Relaxed structures: MoRe on amorphous SiO2

The learned potential PET-MAD made the oxide and the electrode by melting and quenching. DFT then relaxed the atoms toward forces of 0.1 eV/Å.

A periodic stack of oxide and electrode (Mo40O68Re40Si34), relaxed in r2SCAN:
182
Lattice="10.5 0 0 0 10.5 0 0 0 26.2256" pbc="T T T"
O 8.978 8.894 0.05
Si 5.46 1.379 0.184
O 2.063 3.689 0.249
O 6.437 7.963 0.227
Si 2.18 7.766 0.307
Si 5.04 8.837 0.356
O 4.021 1.981 0.57
O 1.752 6.253 0.757
O 8.366 3.432 0.926
Si 7.883 8.187 0.98
Si 2.921 2.882 1.321
O 6.508 1.542 1.416
O 1.87 8.87 1.454
O 8.613 6.866 1.642
O 4.799 9.175 1.929
Si 7.827 2.29 1.995
O 1.84 2.001 2.136
O 7.466 9.105 2.253
O 8.965 1.187 2.354
O 3.682 3.848 2.394
Si 6.01 9.214 2.962
Si 1.67 9.25 3.021
O 0.082 9.663 3.124
Si 8.957 6.454 3.159
O 7.385 2.9 3.461
Si 9.669 0.424 3.616
O 10.237 5.469 3.598
O 2.434 0.054 3.667
Si 1.794 1.57 3.699
O 6.032 0.083 3.814
O 2.275 7.946 3.794
O 7.636 5.803 3.87
O 5.803 7.951 3.939
Si 3.642 3.902 4.011
O 0.267 1.468 4.245
O 9.498 7.591 4.258
O 2.605 2.731 4.52
O 3.268 5.42 4.461
O 5.081 3.487 4.632
O 8.526 0.004 4.721
Si 6.595 3.016 4.865
Si 2.768 6.903 4.941
Si 10.344 6.372 5.023
Si 6.957 0.08 5.146
Si 7.653 5.678 5.5
Si 5.624 7.913 5.545
O 1.304 6.592 5.669
O 6.701 1.6 5.764
O 4.022 7.587 5.771
O 7.295 4.117 5.862
O 6.313 9.354 6.047
O 9.194 5.818 6.073
O 6.563 6.707 6.107
Mo 7.172 1.597 8.082
Mo 2.67 4.019 8.149
Mo 8.35 3.943 8.256
Mo 1.557 0.687 8.925
Mo 0.25 3.452 8.999
Mo 10.432 8.381 8.984
Re 1.526 6.132 9.091
Mo 9.384 0.365 9.326
Mo 4.216 0.597 9.288
Re 4.481 5.261 9.299
Re 5.803 2.93 9.531
Mo 6.192 7.834 9.62
Mo 2.446 8.864 9.678
Re 9.66 5.76 9.887
Mo 6.986 5.295 10.068
Re 6.958 0.131 10.169
Re 3.202 2.755 10.186
Re 8.404 2.669 10.418
Re 8.397 8.339 10.646
Re 3.647 6.947 10.93
Re 0.602 1.97 10.99
Mo 1.791 4.723 11.14
Re 4.72 9.319 11.191
Re 0.38 9.761 11.156
Re 0.842 7.233 11.471
Re 2.714 0.455 11.562
Mo 5.485 1.668 11.743
Re 4.761 4.476 11.78
Re 6.282 6.898 12.046
Mo 8.728 0.75 12.155
Re 8.755 6.195 12.322
Mo 10.04 3.83 12.408
Mo 7.121 3.78 12.563
Re 6.802 9.488 12.757
Re 2.437 2.922 12.91
Mo 2.163 8.825 13.098
Re 3.042 5.967 13.163
Mo 9.621 8.544 13.26
Re 0.582 0.892 13.513
Re 4.24 0.35 13.643
Re 4.576 8.047 13.668
Re 0.569 6.14 13.837
Mo 6.669 1.293 14.203
Re 4.657 2.99 14.249
Re 5.655 5.413 14.259
Mo 8.968 2.236 14.531
Re 7.35 7.526 14.579
Mo 8.784 5.186 14.746
Re 0.572 3.494 14.894
Mo 8.772 10.031 15.123
Re 2.464 1.695 15.272
Re 2.823 4.686 15.316
Re 6.045 9.632 15.414
Re 2.19 7.367 15.489
Re 6.878 3.447 15.612
Mo 0.806 9.88 15.586
Mo 3.434 9.554 15.772
Re 9.791 7.548 15.941
Re 4.748 6.991 16.068
Mo 4.785 1.504 16.553
Mo 0.559 5.5 16.76
Re 4.805 4.298 16.869
Mo 7.606 0.998 16.968
Mo 0.291 1.585 17.012
Re 9.088 3.607 16.955
Mo 7.344 5.872 16.983
Re 7.497 8.504 17.208
Mo 2.381 3.181 17.433
Re 2.781 0.394 17.748
Mo 1.471 8.496 17.693
Mo 3.028 6.159 17.831
Re 4.954 8.894 17.833
Mo 9.556 9.6 18.134
Mo 6.661 3.213 18.269
Mo 5.423 6.317 18.609
Mo 9.6 7.059 18.729
Mo 0.248 4.01 18.751
Mo 8.796 1.854 18.918
Mo 8.366 5.006 19.148
Mo 7.409 7.781 19.62
O 3.327 0.465 19.828
O 0.529 8.649 19.774
Si 4.459 9.658 20.038
Si 8.385 9.98 20.404
O 7.763 1.073 20.634
O 5.849 6.795 20.693
O 4.361 4.756 20.839
O 5.553 0.064 20.93
O 2.717 2.682 21.059
Si 2.67 1.073 21.192
Si 0.49 9.385 21.235
O 5.465 2.587 21.331
O 1.296 0.302 21.359
O 3.72 8.927 21.376
Si 6.387 1.288 21.509
O 7.315 8.843 21.473
Si 4.072 3.381 21.633
O 9.521 9.934 21.563
Si 5.21 5.812 21.753
O 3.63 0.784 22.483
O 0.894 8.428 22.502
O 6.314 5.006 22.72
O 4.052 6.349 22.802
Si 3.95 9.694 22.797
O 7.057 1.312 22.989
Si 6.87 8.659 23.046
O 3.793 3.752 23.195
O 5.437 9.384 23.368
O 6.703 7.205 23.713
O 8.131 9.236 23.834
Si 3.725 5.208 23.94
O 2.812 9.425 23.92
Si 1.26 8.975 23.986
Si 6.467 5.693 24.222
Si 7.524 1.845 24.432
O 8.544 3.11 24.468
O 0.098 10.038 24.458
O 2.251 5.378 24.583
O 5.02 5.37 24.951
Si 9.065 9.852 24.959
O 6.133 2.203 25.194
O 1.255 7.93 25.216
O 8.357 0.76 25.311
O 7.661 5.311 25.267
Si 8.748 4.161 25.703
O 10.276 4.771 25.748
Si 1.39 5.042 25.934
O 5.26 10.323 25.957
O 3.764 7.957 26.132

A periodic stack of oxide and electrode (Mo40O68Re40Si34), relaxed in r2SCAN:
182
Lattice="10.5 0 0 0 10.5 0 0 0 27.1344" pbc="T T T"
O 4.356 0.307 0.21
O 2.283 6.086 0.326
O 3.656 3.782 0.55
O 0.643 8.132 1.105
O 6.037 8.972 1.105
O 8.677 9.117 1.225
Si 7.396 8.134 1.266
Si 5.011 10.136 1.506
Si 1.467 6.806 1.563
O 0.168 0.172 1.78
O 2.333 1.759 1.818
Si 10.145 9.158 1.886
Si 3.227 3.119 1.972
O 0.343 5.712 2.028
O 0.061 2.951 2.154
O 3.791 9.451 2.31
O 5.825 0.716 2.381
Si 0.82 1.51 2.382
O 2.313 4.223 2.704
O 7.326 7.316 2.671
Si 0.705 4.318 2.775
O 2.373 7.327 2.84
O 4.459 2.837 2.929
Si 3.584 8.273 3.397
O 9.953 8.701 3.425
O 4.863 7.287 3.514
Si 5.498 1.778 3.557
O 6.786 2.686 3.89
O 0.824 1.273 3.985
Si 6.379 7.609 3.969
O 0.37 4.451 4.326
O 8.332 4.886 4.627
O 6.537 9.149 4.567
O 4.869 0.968 4.818
O 3.454 9.077 4.823
Si 10.068 8.465 5.004
Si 7.447 3.558 5.082
Si 9.816 5.289 5.191
O 10.288 6.854 5.206
O 6.821 6.977 5.418
Si 0.995 0.714 5.473
O 0.569 9.631 5.549
Si 3.901 10.455 5.637
O 8.556 2.562 5.711
O 2.535 0.781 5.915
O 8.762 8.754 5.933
Si 7.083 8.551 6.072
O 6.339 3.945 6.175
O 0.239 1.778 6.5
O 9.989 4.608 6.686
Si 9.46 2.942 7.009
O 4.489 10.054 7.119
Mo 6.246 4.285 8.072
Mo 3.698 8.267 8.132
Mo 8.947 8.658 8.174
Mo 3.7 5.742 8.435
Mo 6.411 6.667 8.431
Re 1.231 7.299 8.425
Mo 6.614 9.401 8.426
Re 0.763 1.809 8.563
Mo 9.129 5.936 8.682
Mo 0.911 4.492 8.895
Mo 4.663 0.768 9.147
Mo 3.257 3.208 9.14
Mo 8.218 0.756 9.275
Re 8.707 3.317 9.255
Re 0.089 10.082 9.588
Re 6.224 2.634 9.952
Re 2.321 8.94 10.077
Mo 4.891 7.85 10.325
Re 2.367 1.044 10.361
Re 10.293 7.623 10.487
Re 7.582 7.915 10.484
Re 2.215 6.255 10.611
Mo 4.729 5.018 10.691
Re 7.433 5.178 10.723
Mo 0.13 2.136 10.981
Re 10.051 4.898 11.08
Re 6.409 0.239 11.191
Re 2.133 3.796 11.536
Re 8.977 10.041 11.646
Re 4.269 2.392 11.694
Mo 8.305 2.515 11.836
Re 3.928 9.999 11.793
Re 3.529 7.557 12.531
Mo 1.092 9.119 12.547
Mo 6.12 6.282 12.674
Re 8.876 7.406 12.652
Re 6.223 3.508 12.815
Mo 0.887 6.264 12.938
Re 2.122 1.257 13.044
Mo 6.395 8.835 12.955
Re 8.482 5.029 13.344
Re 0.39 3.641 13.422
Mo 3.505 5.149 13.428
Re 10.122 1.073 13.51
Re 4.949 0.946 13.633
Re 7.506 0.826 13.662
Mo 9.046 9.249 14.38
Mo 3.585 9.453 14.489
Mo 3.609 3.034 14.722
Mo 8.677 3.113 14.949
Re 4.915 7.205 14.879
Mo 1.901 7.44 14.989
Re 6.054 4.708 15.079
Mo 7.543 7.145 15.237
Re 1.148 10.123 15.173
Mo 9.886 6.035 15.303
Mo 6.342 9.826 15.449
Re 1.62 4.806 15.453
Re 6.261 2.085 15.582
Re 1.062 2.174 15.604
Mo 3.636 0.916 16.238
Mo 9.035 0.786 16.358
Re 3.816 5.622 16.571
Re 10.136 8.472 16.571
Re 9.905 3.894 16.928
Mo 5.016 8.547 17.187
Mo 4.882 3.314 17.369
Mo 6.316 5.982 17.352
Re 7.741 8.723 17.401
Mo 2.318 9.011 17.424
Mo 7.448 3.595 17.491
Mo 2.248 3.286 17.556
Re 6.243 0.646 17.671
Mo 8.802 6.284 17.725
Re 1.011 0.732 17.808
Mo 1.152 6.249 17.812
Re 3.842 0.305 18.52
Re 3.432 7.047 18.494
Mo 9.141 0.134 18.626
Mo 0.293 8.235 18.917
O 1.038 4.457 18.984
Si 1.502 1.397 20.089
O 3.251 1.506 20.419
Si 0.453 4.212 20.494
O 9.304 4.259 20.558
O 5.783 0.791 20.916
O 1.005 2.764 20.91
O 6.747 5.524 20.883
O 1.026 0.232 21.181
O 5.047 3.444 21.245
O 0.615 8.021 21.24
Si 4.577 1.904 21.276
Si 8.235 5.072 21.476
O 0.938 5.378 21.574
Si 5.976 4.551 21.997
O 9.063 6.357 22.038
Si 0.158 6.681 22.144
Si 0.91 9.454 22.086
Si 5.653 0.178 22.443
O 7.465 4.078 22.576
O 4.918 9.242 22.57
O 4.529 1.352 22.835
O 2.259 9.273 22.953
O 10.049 9.49 23
O 5.06 5.241 23.127
O 7.016 0.22 23.301
Si 3.692 8.931 23.608
O 0.435 7.19 23.688
O 3.728 7.359 23.952
O 0.694 1.605 24.348
Si 10.041 8.461 24.282
Si 4.738 6.183 24.41
O 8.677 7.727 24.713
Si 7.146 0.308 24.928
O 6.14 6.847 24.885
O 3.951 9.805 24.941
O 8.638 0.87 25.296
Si 10.264 0.677 25.398
O 5.849 1.168 25.419
O 0.032 9.539 25.426
O 3.143 1.72 25.547
Si 1.611 2.234 25.612
O 3.982 5.33 25.564
Si 7.29 7.761 25.552
O 6.904 9.335 25.56
Si 4.329 0.645 25.779
O 1.746 3.844 25.912
O 0.564 1.438 26.648
Si 2.899 4.79 26.647
O 7.497 7.214 27.066

A periodic stack of oxide and electrode (Mo40O68Re40Si34), relaxed in r2SCAN:
182
Lattice="10.5 0 0 0 10.5 0 0 0 27.3368" pbc="T T T"
O 10.397 8.284 0.03
O 0.5 0.272 0.333
O 0.822 3.939 0.5
Si 10.425 5.293 0.707
Si 1.289 7.831 0.749
O 5.629 7.266 1.036
O 3.314 3.086 1.076
Si 3.602 1.491 1.236
O 0.983 6.364 1.308
O 9.167 5.321 1.719
Si 1.095 10.446 1.816
O 1.607 8.908 1.9
O 4.975 1.139 1.999
O 2.363 0.89 2.095
O 6.492 9.469 2.316
Si 6.054 7.899 2.465
O 10.393 0.135 2.859
O 7.329 6.992 2.939
Si 5.905 0.318 3.049
Si 8.506 5.897 3.086
O 4.758 7.882 3.481
O 6.958 1.297 3.765
O 9.789 2.476 3.84
O 7.954 4.534 3.782
O 9.682 6.493 4.051
Si 10.061 0.904 4.228
O 5.14 10.262 4.364
Si 8.877 3.539 4.644
Si 4.292 8.93 4.67
O 2.79 9.606 4.733
O 3.128 1.9 4.845
O 3.75 4.583 4.966
O 8.841 0.25 5.058
O 0.827 0.786 5.204
Si 2.398 0.546 5.411
Si 7.399 1.038 5.397
O 1.39 5.857 5.418
Si 10.273 5.972 5.477
O 7.981 2.662 5.657
Si 3.8 3.094 5.713
O 9.771 4.431 5.668
Si 2.734 5.26 6.061
O 4.607 8.263 6.081
O 5.157 2.639 6.338
O 9.738 6.885 6.692
O 2.672 3.768 6.874
O 2.587 0.554 7.019
O 3.251 6.381 7.097
Si 4.388 7.59 7.58
Mo 6.276 1.748 7.779
Mo 8.483 2.713 7.761
Mo 10.095 8.564 7.967
Mo 8.498 6.421 8.444
Mo 1.032 0.996 8.47
Mo 8.945 0.355 8.669
Re 3.571 0.522 8.825
Mo 2.739 3.458 9.058
Re 6.198 7.326 9.136
Mo 7.246 4.225 9.193
Mo 2.167 6.449 9.181
Mo 6.219 10.243 9.538
Mo 10.325 2.999 9.573
Re 1.127 9.321 9.702
Re 4.898 2.627 9.796
Mo 3.93 8.852 9.799
Mo 8.422 8.794 10.111
Mo 4.6 5.599 10.249
Mo 10.261 6.603 10.237
Re 7.615 1.817 10.535
Re 2.228 1.42 10.897
Re 1.59 4.662 10.896
Re 10.026 0.861 11.031
Re 7.378 6.106 11.03
Mo 4.896 0.639 11.524
Mo 9.248 4.03 11.545
Mo 2.447 7.238 11.582
Mo 6.301 3.732 11.742
Re 5.673 8.242 11.796
Re 0.051 8.797 11.97
Mo 3.667 3.398 12.202
Re 2.953 9.591 12.433
Re 7.583 10.238 12.434
Re 8.483 7.612 12.572
Re 0.983 2.972 12.829
Mo 0.118 5.98 12.882
Mo 5.122 6.067 12.996
Re 0.846 0.353 13.218
Re 8.886 1.934 13.222
Mo 6.276 1.923 13.41
Re 2.619 5.43 13.512
Mo 7.737 4.995 13.55
Mo 3.19 1.367 14.026
Re 5.183 10.079 13.985
Re 1.215 7.956 14.128
Re 6.761 8.091 14.325
Re 3.795 7.978 14.351
Re 5.073 3.901 14.517
Re 10.03 4.164 14.619
Mo 9.362 9.556 14.571
Re 9.212 6.78 14.986
Mo 2.371 3.498 15.175
Mo 0.059 1.658 15.392
Mo 7.301 0.32 15.489
Mo 7.72 3.185 15.593
Re 1.543 10.014 15.608
Re 6.645 5.835 15.683
Re 3.953 5.739 15.908
Re 1.089 5.763 16.026
Mo 5.244 1.92 16.133
Re 4.079 10.188 16.374
Re 7.869 8.4 16.717
Re 5.294 7.951 16.838
Re 0.041 8.123 16.779
Re 2.592 7.774 16.916
Re 2.353 1.69 17.05
Mo 8.771 5.418 17.227
Mo 9.557 0.208 17.331
Mo 0.096 3.345 17.28
Re 5.72 4.318 17.594
Mo 7.868 2.335 17.779
Re 2.734 4.231 17.77
Mo 6.453 10.264 17.881
Re 1.942 9.961 18.102
Re 6.82 6.505 18.342
Re 4.093 6.225 18.409
Mo 4.498 2.118 18.45
Mo 1.183 6.115 18.471
Mo 9.301 8.325 18.791
Mo 4.226 9.145 18.882
Si 8.759 0.49 19.623
O 5.201 0.563 19.786
O 0.073 7.239 20.051
O 9.581 1.455 20.664
O 7.59 10.368 20.682
Si 6.034 0.037 21.071
O 5.318 9.054 21.277
Si 10.453 6.93 21.63
O 10.389 5.322 21.813
O 0.919 2.901 21.918
Si 10.175 1.848 22.073
O 9.095 7.618 22.194
O 1.274 7.449 22.444
O 5.883 0.878 22.451
Si 0.895 4.35 22.635
O 3.929 7.238 22.607
O 2.349 5.071 22.698
Si 5.162 8.255 22.711
O 0.232 0.555 22.898
O 9.053 2.586 23.022
O 6.536 7.447 22.984
Si 2.517 6.641 23.113
Si 8.09 7.563 23.454
O 4.9 9.42 23.827
Si 5.482 0.453 23.973
O 0.292 4.169 24.142
O 8.233 8.92 24.311
O 8.493 6.299 24.368
Si 0.573 0.584 24.479
Si 9.582 3.12 24.474
O 4.494 1.539 24.629
O 2.152 0.699 24.723
O 2.435 6.735 24.717
O 6.733 0.397 24.999
O 10.236 1.809 25.184
O 0.175 9.723 25.228
O 8.444 3.872 25.347
Si 3.209 1.509 25.614
Si 7.519 9.619 25.585
Si 8.452 5.461 25.745
O 2.535 2.942 25.938
O 4.747 6.785 25.937
Si 3.159 6.644 26.147
O 6.567 8.547 26.3
O 9.804 5.688 26.602
O 7.153 5.941 26.595
Si 10.142 9.748 26.747
O 8.578 10.114 26.697
Si 6.051 7.119 26.821
O 2.913 5.266 26.927
O 3.615 0.859 27.058
O 2.542 7.823 27.067
Si 2.368 3.811 27.3

A periodic stack of oxide and electrode (Mo40O68Re40Si34), relaxed in r2SCAN:
182
Lattice="10.5 0 0 0 10.5 0 0 0 26.4023" pbc="T T T"
O 3.511 7.355 0.036
Si 7.566 2.823 0.185
O 6.217 3.698 0.224
O 0.17 1.687 0.316
Si 4.702 4.088 0.643
O 7.31 1.406 0.928
O 2.651 1.162 0.995
O 8.796 3.506 0.975
O 8.425 7.387 1.218
Si 10.227 2.856 1.339
O 0.831 4.025 1.273
O 4.614 5.51 1.419
Si 3.536 6.707 1.55
O 4.183 3.057 1.762
O 5.06 0.578 1.903
O 2.075 6.164 1.98
Si 3.766 1.54 2.078
Si 6.564 1.007 2.298
Si 0.945 5.135 2.443
Si 9.241 7.248 2.612
O 9.986 5.811 2.658
O 3.901 7.756 2.715
O 10.46 8.298 2.788
O 10.185 2.333 2.886
O 7.425 10.341 3.04
O 6.446 2.272 3.362
O 3.226 1.449 3.591
O 1.261 4.274 3.796
O 8.171 7.604 3.789
O 1.601 9.961 3.881
Si 0.322 3.008 4.222
Si 4.407 8.018 4.231
Si 0.366 8.972 4.213
O 4.975 9.546 4.277
O 7.688 5.242 4.476
O 5.641 6.988 4.476
Si 8.143 10.335 4.498
Si 2.233 0.734 4.649
O 9.654 9.971 4.572
Si 7.203 6.757 4.803
Si 6.707 2.124 4.959
O 8.126 1.348 5.062
O 1.149 1.898 5.052
O 9.672 3.574 5.224
O 0.508 8.009 5.481
O 3.328 7.992 5.455
O 7.168 9.578 5.618
O 5.571 1.206 5.65
Si 5.579 10.09 5.678
Si 8.329 4.436 5.761
O 6.952 3.395 5.91
O 2.893 0.165 6.01
O 7.459 7.054 6.388
Si 3.201 9.121 6.754
O 4.878 9.408 6.938
Mo 10.309 7.991 7.354
Mo 10.164 3.289 7.52
Mo 8.774 5.929 7.683
Mo 7.997 8.709 7.65
Re 9.024 0.737 7.982
Mo 7.804 3.087 8.024
Mo 3.092 6.285 8.719
Mo 2.954 1.04 8.803
Mo 1.85 9.179 8.976
Mo 1.903 4.03 9.206
Re 0.526 1.514 9.403
Mo 0.652 6.66 9.424
Re 9.737 4.259 9.719
Mo 9.807 9.533 9.803
Re 7.089 9.776 9.79
Mo 8.487 7.037 9.909
Re 7.054 4.623 10.098
Re 8.392 1.757 10.172
Mo 5.746 2.276 10.19
Re 4.475 5.067 10.45
Re 5.906 7.482 10.454
Mo 4.529 10.194 10.521
Re 3.269 7.833 10.595
Mo 3.158 2.548 10.842
Mo 1.806 0.075 11.323
Re 1.862 5.41 11.401
Mo 0.514 2.978 11.738
Re 0.604 8.111 11.704
Re 9.662 5.766 11.963
Mo 8.175 8.602 11.996
Re 6.948 0.641 12.097
Re 9.768 0.554 12.088
Re 8.368 3.34 12.267
Mo 5.624 3.485 12.393
Mo 7.026 6.036 12.4
Re 4.228 6.324 12.721
Re 5.57 8.687 12.731
Re 4.399 1.063 12.869
Re 3.057 9.11 13.025
Mo 3.101 4.002 13.254
Mo 1.853 1.563 13.547
Re 1.916 7.013 13.781
Mo 0.501 4.458 13.914
Re 9.741 7.383 13.966
Re 0.627 9.753 14.036
Re 8.456 10.069 14.103
Re 7.125 2.291 14.329
Mo 9.752 2.062 14.403
Re 8.46 4.931 14.569
Mo 5.667 5.113 14.636
Re 7.128 7.578 14.671
Mo 5.822 10.299 14.84
Re 4.305 7.904 15.141
Mo 4.417 2.62 15.185
Re 3.116 0.04 15.433
Re 3.07 5.425 15.609
Mo 1.844 3.071 15.95
Mo 0.482 5.959 16.062
Mo 1.631 8.388 16.073
Re 9.35 8.681 16.224
Re 0.599 0.795 16.337
Re 8.12 0.854 16.46
Re 7.023 3.717 16.586
Re 9.733 3.685 16.7
Re 6.803 8.989 16.846
Re 5.561 1.206 16.904
Re 8.319 6.332 16.851
Re 5.763 6.454 16.857
Mo 4.594 4.099 17.312
Mo 4.334 9.254 17.441
Mo 2.97 6.921 17.726
Mo 3.099 1.661 17.784
Re 9.79 10.213 18.12
Mo 0.233 7.567 18.294
Mo 8.41 2.312 18.374
Mo 1.696 4.479 18.378
Re 1.857 9.902 18.411
Mo 0.542 2.167 18.637
Mo 9.652 5.209 18.672
O 5.155 3.636 19.446
Mo 1.955 8.053 19.885
O 3.479 1.768 20.132
O 2.656 4.391 20.236
Si 1.96 1.051 20.347
O 9.55 2.254 20.271
O 7.032 1.835 20.419
Si 3.814 3.34 20.445
Si 6.158 3.208 20.688
O 7.161 4.407 21.012
Si 8.503 1.441 21.159
O 8.981 6.07 21.203
O 9.061 10.406 21.392
O 0.41 8.315 21.529
O 4.889 3.199 21.729
O 1.694 1.342 22.033
Si 7.825 5.321 22.136
Si 9.981 7.025 22.051
Si 9.873 9.408 22.35
O 8.169 1.925 22.652
O 8.994 8.111 22.831
O 6.856 6.391 22.859
O 0.263 6.045 23.045
O 2.441 3.571 23.346
O 8.497 4.433 23.295
Si 1.5 2.231 23.38
O 10.45 2.675 23.639
Si 8.861 2.909 23.719
O 0.114 9.995 23.662
O 3.253 6.001 24.065
O 4.988 8.009 24.104
Si 6.345 7.058 24.244
Si 2.709 4.562 24.593
Si 0.439 6.249 24.653
O 2.001 1.566 24.777
O 1.113 7.727 24.753
Si 4.18 6.908 25.03
O 8.11 2.579 25.093
O 7.427 7.799 25.142
Si 0.433 9.16 25.058
O 1.268 5.001 25.221
O 5.56 5.998 25.223
O 9.553 6.318 25.482
O 3.683 4.009 25.764
O 9.565 8.952 25.868
O 1.427 9.94 26.013
Si 8.72 7.595 26.057
Si 1.576 1.021 26.235

A periodic stack of oxide and electrode (Mo40O68Re40Si34), relaxed in r2SCAN:
182
Lattice="10.5 0 0 0 10.5 0 0 0 27.3083" pbc="T T T"
O 5.75 4.382 0.137
Si 0.922 5.969 0.415
O 1.547 1.69 0.474
Si 0.601 3.02 0.595
O 4.852 7.911 0.895
O 7.343 9.672 0.861
O 1.143 4.473 1.011
O 1.127 9.627 1.07
Si 5.71 5.039 1.597
O 0.646 7.064 1.573
O 9.951 2.699 1.701
O 6.951 6.159 1.682
O 4.305 5.714 2.05
Si 1.308 8.425 2.167
Si 4.287 7.345 2.299
O 9.266 0 2.442
Si 7.748 9.934 2.386
O 2.834 8.015 2.534
O 6.407 4.142 2.802
O 9.071 4.905 2.81
O 6.673 0.502 2.969
Si 7.545 5.339 2.983
Si 9.754 3.482 3.099
O 7.667 8.617 3.319
O 0.568 8.969 3.518
O 5.233 7.672 3.574
Si 10.303 10.394 3.698
O 0.934 1.08 3.772
O 0.684 3.69 3.83
O 8.823 2.633 4.11
O 4.522 1.568 4.158
Si 5.918 0.78 4.346
O 7.357 6.205 4.313
Si 6.72 7.701 4.267
Si 1.123 2.415 4.727
O 9.321 0.127 4.993
O 5.388 9.999 5.183
O 6.98 1.605 5.341
O 2.581 2.744 5.302
Si 8.942 1.671 5.438
Si 3.667 1.556 5.555
O 6.794 8.125 5.826
O 0.044 2.202 5.936
O 2.807 0.301 6.082
Si 5.797 9.198 6.595
O 4.792 1.989 6.694
O 8.511 1.837 7.032
Si 6.671 1.79 7.083
O 6.574 0.098 7.298
Mo 1.731 0.064 7.723
Mo 10.349 1.715 8.235
Mo 4.041 2.872 8.414
Re 10.49 8.677 8.468
Mo 7.055 3.808 8.682
Mo 4.759 7.937 8.693
Mo 1.749 4.214 8.915
Mo 1.851 6.768 8.912
Mo 4.66 5.293 8.973
Re 9.677 6.355 9.184
Re 6.997 6.786 9.199
Mo 6.367 9.979 9.258
Mo 2.529 9.072 9.671
Mo 2.646 1.391 9.821
Re 0.002 0.001 10.084
Re 8.187 1.352 10.059
Re 8.391 8.864 10.087
Mo 5.577 2.575 10.379
Re 0.418 2.712 10.547
Mo 8.494 4.013 10.747
Re 4.441 10.235 10.931
Re 3.162 3.83 11.045
Re 3.413 6.397 10.951
Re 6.023 5.18 11.108
Re 0.804 5.297 11.205
Re 0.733 7.847 11.204
Mo 5.878 7.903 11.281
Re 8.574 6.573 11.453
Mo 6.876 0.151 11.93
Re 1.589 0.35 12.107
Mo 9.408 1.502 12.323
Re 3.211 8.537 12.371
Re 9.43 9.327 12.447
Re 4.154 1.609 12.595
Mo 6.97 2.736 12.81
Re 1.707 2.855 12.993
Mo 9.809 4.073 13.072
Re 4.636 4.116 13.198
Mo 2.22 5.831 13.382
Mo 7.404 5.329 13.467
Re 5.031 6.642 13.464
Re 7.463 8.027 13.482
Re 10.104 6.641 13.585
Mo 5.256 9.634 13.726
Re 1.098 8.681 13.851
Re 10.354 0.401 14.419
Re 7.743 0.166 14.467
Mo 2.821 0.444 14.467
Re 8.551 2.798 14.996
Mo 3.312 8.112 15.023
Re 3.341 3.158 15.127
Mo 5.612 1.655 15.241
Mo 0.707 4.535 15.188
Re 6.126 4.43 15.481
Re 9.272 8.609 15.479
Mo 6.187 7.574 15.606
Mo 8.714 5.757 15.714
Re 0.952 2.102 15.831
Mo 3.604 5.685 15.754
Mo 0.955 7.009 16.22
Re 1.408 9.729 16.486
Mo 4.491 9.867 16.537
Mo 9.358 0.809 16.911
Re 7.217 9.98 16.901
Re 7.206 2.496 17.135
Mo 3.138 1.525 17.233
Mo 9.693 3.624 17.481
Re 4.662 3.658 17.486
Mo 1.938 4.031 17.468
Re 7.921 7.35 17.622
Re 5.347 6.093 17.696
Re 3.261 7.922 17.691
Re 10.013 8.802 17.928
Mo 5.53 0.951 18.143
Re 7.462 4.855 18.22
Mo 0.742 1.393 18.439
Mo 10.375 6.303 18.354
Mo 5.707 8.433 18.471
Mo 2.856 5.751 18.703
Mo 2.442 10.011 18.743
Si 10.095 3.494 19.804
O 7.187 4.699 20.09
O 1.338 6.276 20.062
O 0.855 2.476 20.412
O 9.371 3.835 21.245
Si 7.931 4.599 21.491
O 2.102 0.368 21.618
Si 1.672 6.565 21.613
Si 1.119 1.702 21.836
O 2.268 8.107 21.788
O 9.269 8.508 21.978
O 10.166 0.952 22.086
O 2.696 5.349 22.067
O 8.24 6.068 22.085
O 6.96 3.77 22.476
O 0.337 6.427 22.495
Si 2.03 9.514 22.578
Si 9.67 9.965 22.642
Si 9.356 7.038 22.72
O 1.813 2.853 22.814
O 4.366 3.468 23.144
Si 2.866 4.123 23.152
O 0.579 9.511 23.335
O 8.253 10.297 23.326
Si 5.928 3.206 23.573
O 6.306 1.619 23.79
O 3.066 9.758 23.789
O 9.121 7.027 24.318
Si 7.626 0.861 24.356
O 2.638 4.919 24.588
O 8.824 1.919 24.688
O 2.133 7.633 24.895
O 6.202 3.953 24.965
Si 2.575 9.19 25.237
Si 2.86 6.276 25.474
O 7.382 0.058 25.735
O 4.427 6.642 25.726
Si 8.965 6.721 25.9
O 1.473 10.176 25.898
O 6.318 8.29 26.103
Si 9.182 2.16 26.248
O 7.807 5.608 26.175
O 3.829 9.166 26.235
O 10.419 3.186 26.43
Si 6.955 4.235 26.355
O 8.785 8.219 26.532
O 10.285 6.093 26.588
Si 4.846 7.961 26.599
Si 7.512 9.219 26.645
O 7.864 2.95 26.827
O 9.79 0.753 26.915
O 2.336 6.196 26.993
Si 0.849 0.283 27.272
